Relaxed surfaces of VCrMn4Co6B6 (Pmm2)

Miller indices refer to the conventional cell with roughly a = 10.0 Å, b = 2.9 Å, c = 5.8 Å. A slab's termination, or an adsorbate's site, needn't be the most stable one. Unless it was free, the lattice is the bulk crystal's, which may come from another functional.

A (311) slab (36 B, 36 Co, 6 Cr, 24 Mn and 6 V atoms, net moment 122.3 μB), relaxed in r2SCAN with the first 36 atoms held:
108
Lattice="6.4736 0 0 -2.5671 12.632 0 0 0 26.007" pbc="T T F"
Co 1.002 1.605 11.374
B 3.634 12.63 11.367
B 4.806 4.056 11.592
B -0.366 8.238 11.569
Mn 1.174 9.794 11.705
Mn 2.708 3.397 11.802
V -0.533 5.997 11.772
Co 3.606 10.637 11.853
Co 1.655 12.24 11.864
Co 3.516 5.746 12.092
Co 1.561 7.339 12.094
Mn 5.043 1.95 12.158
Cr -0.775 11.991 12.183
B 2.93 1.274 12.345
Mn 4.01 8.192 12.259
B -0.939 9.775 12.406
Co 0.259 3.762 12.59
B 1.554 5.352 12.596
Co 6.173 0.005 13.418
B 2.332 11.03 13.411
B 3.504 2.457 13.635
B 4.806 6.638 13.613
Mn -0.128 8.194 13.749
Mn 1.406 1.798 13.846
V 4.638 4.398 13.815
Co 2.304 9.038 13.896
Co 0.353 10.641 13.908
Co 2.214 4.147 14.136
Co 0.259 5.74 14.137
Mn 3.741 0.351 14.201
Cr -2.078 10.392 14.227
Mn 2.708 6.592 14.302
B -0.939 12.307 14.388
B 4.232 8.175 14.45
Co 5.43 2.163 14.633
B 0.252 3.753 14.64
Co 3.568 4.77 7.341
B 2.318 3.189 7.373
B 2.322 11.448 7.549
Mn -0.033 0.335 7.64
B 0.979 7.296 7.608
Mn -1.113 6.633 7.72
Co 2.323 1.228 7.82
Co 0.388 2.826 7.803
V 2.017 9.297 7.78
Co 4.165 10.477 8.01
Mn 1.192 5.16 8.051
Co -0.359 8.934 8.062
B 4.277 0.335 8.164
Cr 4.353 2.593 8.175
B 5.559 4.475 8.172
Mn 0.235 11.387 8.155
B 4.145 8.477 8.336
Co 2.826 6.967 8.443
B 1.021 1.608 9.307
Co 2.286 3.204 9.394
B -0.363 5.65 9.531
B 0.928 9.849 9.549
Mn 4.016 5.009 9.735
Mn 2.519 11.39 9.699
Co 5.527 1.204 9.806
V 0.748 7.626 9.765
Co -1.546 12.223 9.792
Co 4.8 7.348 10.033
Co 2.872 8.94 10.01
Cr 3.1 0.935 10.126
Mn -0.139 3.562 10.094
Mn -1.172 9.789 10.206
B 4.236 2.879 10.314
B 0.374 11.373 10.366
B 2.842 6.949 10.521
Co 1.555 5.364 10.55
B 1.027 9.437 15.463
Co 2.306 11.035 15.463
B 2.204 0.851 15.667
B 3.495 5.04 15.651
Mn 5.041 6.596 15.787
Mn 0.112 0.179 15.898
V 3.328 2.813 15.891
Co 0.998 7.45 15.945
Co -0.942 9.038 15.968
Co 0.924 2.546 16.199
Co 5.42 4.149 16.207
Cr 3.112 8.779 16.226
Mn 1.365 4.989 16.31
Mn -0.149 11.376 16.264
B 4.222 10.722 16.448
B 2.938 6.581 16.471
Co 4.143 0.557 16.617
B 5.437 2.137 16.688
Co 1.038 9.46 17.528
B -0.221 7.887 17.617
Mn 3.65 5.018 17.826
B -1.728 11.879 17.841
V 2.066 1.144 17.854
B 2.188 3.445 17.869
Co 4.277 7.469 17.938
Co -0.294 5.888 17.982
Mn 2.668 11.229 17.985
Co 6.096 0.943 18.145
Co 4.111 2.511 18.148
Cr 1.864 7.14 18.208
B 2.9 9.075 18.344
Mn -1.453 9.753 18.294
Mn 0.062 3.389 18.397
B 1.572 4.998 18.442
Co 0.278 11.686 18.634
B 4.204 0.531 18.657

A (201) slab (18 B, 18 Co, 3 Cr, 12 Mn and 3 V atoms, net moment 64.3 μB), relaxed in r2SCAN with the first 18 atoms held:
54
Lattice="2.9034 0 0 0 15.2602 0 0 0 24.749" pbc="T T F"
V 0 5.04 11.052
Mn 0 2.08 11.182
Co 1.452 7.083 11.152
Co 1.452 12.87 11.223
B 1.452 10.725 11.5
Co 1.452 0.092 11.683
B 1.452 3.561 11.942
Mn 0 9.112 11.877
B 0 13.996 12.192
B 0 6.811 12.574
B 1.452 1.949 12.833
Mn 0 11.694 12.883
Co 1.452 5.446 13.056
B 1.452 10.086 13.228
Co 1.452 7.923 13.53
Mn 0 3.461 13.583
Co 1.452 13.697 13.609
Cr 0 0.487 13.697
Co 1.452 2.648 7.315
V 0 0.613 7.368
Co 1.452 8.394 7.434
Mn 0 12.999 7.45
B 1.452 6.394 7.884
Co 1.452 10.944 7.897
Mn 0 4.803 8.077
B 1.452 14.453 8.201
B 0 9.535 8.305
B 0 2.429 8.727
Mn 0 7.315 9.107
B 1.452 12.82 9.074
Co 1.452 1.062 9.293
B 1.452 5.708 9.5
Co 1.452 3.547 9.718
Co 1.452 9.308 9.808
Mn 0 14.33 9.845
Cr 0 11.335 9.895
Mn 0 6.457 14.926
V 0 9.454 14.859
Co 1.452 11.468 14.938
Co 1.452 1.984 15.012
B 1.452 15.102 15.221
Co 1.452 4.446 15.464
Mn 0 13.493 15.647
B 1.452 7.945 15.698
B 0 3.077 16.061
B 0 11.286 16.464
Mn 0 0.743 16.646
B 1.452 6.343 16.579
Co 1.452 9.857 16.831
B 1.452 14.421 16.856
Mn 0 7.799 17.321
Co 1.452 12.416 17.311
Cr 0 4.93 17.425
Co 1.452 2.733 17.462

A (001) slab (12 B, 12 Co, 2 Cr, 8 Mn and 2 V atoms, net moment 44.3 μB), relaxed in r2SCAN with the first 14 atoms held:
36
Lattice="2.9034 0 0 0 9.948 0 0 0 24.9517" pbc="T T F"
Co 1.452 1.256 11.055
Co 1.452 8.692 11.055
B 0 4.974 11.188
B 0 0 11.775
Co 1.452 3.704 11.886
Co 1.452 6.244 11.886
Mn 0 2.028 13.066
Mn 0 7.92 13.066
Co 1.452 0 13.242
Cr 0 4.974 13.498
B 1.452 3.366 14.043
B 1.452 6.582 14.043
B 1.452 1.64 14.685
B 1.452 8.308 14.685
Mn 0 2.075 7.314
Mn 0 7.873 7.314
Co 1.452 0 7.451
Cr 0 4.974 7.661
B 1.452 3.365 8.3
B 1.452 6.583 8.3
B 1.452 1.648 8.91
B 1.452 8.3 8.91
V 0 0 9.376
Co 1.452 4.974 9.708
Mn 0 2.944 9.929
Mn 0 7.004 9.929
V 0 0 15.208
Co 1.452 4.974 15.509
Mn 0 2.952 15.657
Mn 0 6.996 15.657
Co 1.452 1.278 16.935
Co 1.452 8.67 16.935
B 0 4.974 17.049
B 0 0 17.375
Co 1.452 3.654 17.619
Co 1.452 6.293 17.619

A (100) slab (12 B, 12 Co, 2 Cr, 8 Mn and 2 V atoms, net moment 40.2 μB), relaxed in r2SCAN with the first 18 atoms held:
36
Lattice="2.9034 0 0 0 5.786 0 0 0 33.5354" pbc="T T F"
Mn 0 1.313 12.257
B 1.452 5.463 12.675
Co 1.452 3.306 13.012
Co 1.452 1.124 14.282
B 0 2.609 14.282
Cr 0 4.918 14.282
Co 1.452 3.306 15.553
B 1.452 5.463 15.89
Mn 0 1.313 16.307
Mn 0 4.486 17.228
B 1.452 0.319 17.617
Co 1.452 2.475 18.001
V 0 0.86 19.256
B 0 3.195 19.256
Co 1.452 4.662 19.256
Co 1.452 2.475 20.512
B 1.452 0.319 20.896
Mn 0 4.486 21.285
Mn 0 4.633 7.325
B 1.452 0.355 7.787
Co 1.452 2.46 8.004
B 0 3.161 9.24
V 0 0.877 9.328
Co 1.452 4.644 9.329
Co 1.452 2.486 10.56
B 1.452 0.31 10.956
Mn 0 4.477 11.337
Mn 0 1.32 22.207
B 1.452 5.471 22.612
Co 1.452 3.297 22.965
Co 1.452 1.139 24.217
Cr 0 4.9 24.206
B 0 2.651 24.299
Co 1.452 3.337 25.538
B 1.452 5.412 25.688
Mn 0 1.167 26.227

A (211) slab (30 B, 30 Co, 5 Cr, 20 Mn and 5 V atoms, net moment 103.1 μB), relaxed in r2SCAN with the first 33 atoms held:
90
Lattice="6.4736 0 0 2.6043 11.2204 0 0 0 25.9999" pbc="T T F"
B 5.534 5.302 11.004
Mn 6.345 1.142 11.125
Co 2.304 1.998 11.116
Cr 4.396 3.39 11.194
B 7.41 10.807 11.274
B 4.232 1.251 11.818
V 7.243 8.641 11.881
Co 2.863 10.02 11.954
Mn 5.312 10.888 11.961
B 6.108 6.7 12.058
Co 4.818 8.453 12.243
Co 2.304 4.25 12.291
Mn 4.01 6.091 12.385
B 1.03 2.668 12.577
B 2.856 8.157 12.81
Mn 6.345 4.733 12.998
Co 5.525 2.376 13.136
Co 1.561 6.593 13.093
B 4.232 4.102 13.305
Co 1.002 0.798 13.417
Mn 7.648 11.162 13.426
Cr 3.094 2.189 13.495
B 6.108 9.607 13.575
B 2.93 0.051 14.118
V 5.94 7.441 14.182
Co 8.035 8.819 14.255
Mn 4.01 9.688 14.261
B 4.806 5.499 14.359
Co 3.516 7.252 14.543
Co 1.002 3.05 14.592
Mn 2.708 4.89 14.686
B 6.201 1.468 14.877
B 8.027 6.957 15.11
Mn 5.357 2.145 7.314
V 3.398 11.108 7.371
Co 2.917 1.134 7.457
B 2.303 9.132 7.555
Co 4.879 6.645 7.739
Co 7.497 10.87 7.654
Mn 6.688 8.541 7.785
B 3.649 5.072 8.05
B 5.519 10.464 8.096
Mn 2.499 7.131 8.375
Co 4.147 8.995 8.426
Co 1.681 4.78 8.527
B 6.86 6.491 8.598
Mn 1.247 2.338 8.845
Co 3.59 3.2 8.766
Cr 5.668 4.642 8.947
B 6.121 0.831 8.977
B 5.566 2.496 9.476
V 8.531 9.889 9.61
Co 4.186 11.216 9.62
Mn 4.02 0.871 9.658
B 7.422 7.895 9.741
Co 6.109 9.651 9.939
Co 3.59 5.451 10.028
Mn 5.327 7.291 10.058
B 2.309 3.876 10.254
B 4.145 9.347 10.481
Mn 7.635 5.939 10.665
Co 6.824 3.574 10.838
Co 2.861 7.791 10.793
Mn 5.025 3.537 15.318
Co 6.737 5.395 15.361
Co 4.222 1.179 15.453
B 2.912 2.929 15.618
Mn 6.328 9.961 15.724
Co 8.76 10.837 15.71
Cr 1.804 0.965 15.763
B 4.793 8.407 15.854
B 4.229 10.057 16.409
Co 6.719 7.619 16.532
Mn 2.613 8.513 16.456
V 4.622 6.282 16.601
B 3.44 4.328 16.739
Co 2.222 6.061 16.833
Co 6.193 1.878 16.915
Mn 1.353 3.706 17.033
B 4.941 0.33 17.274
B 6.774 5.74 17.357
Mn 3.692 2.299 17.601
Co 5.442 4.254 17.59
Co 5.58 11.187 17.704
B 1.58 1.651 17.78
Co 7.479 9.588 17.946
Mn 4.933 8.667 18
Cr 3.13 10.944 18.008
B 3.262 7.309 18.05
B 2.904 8.888 18.542
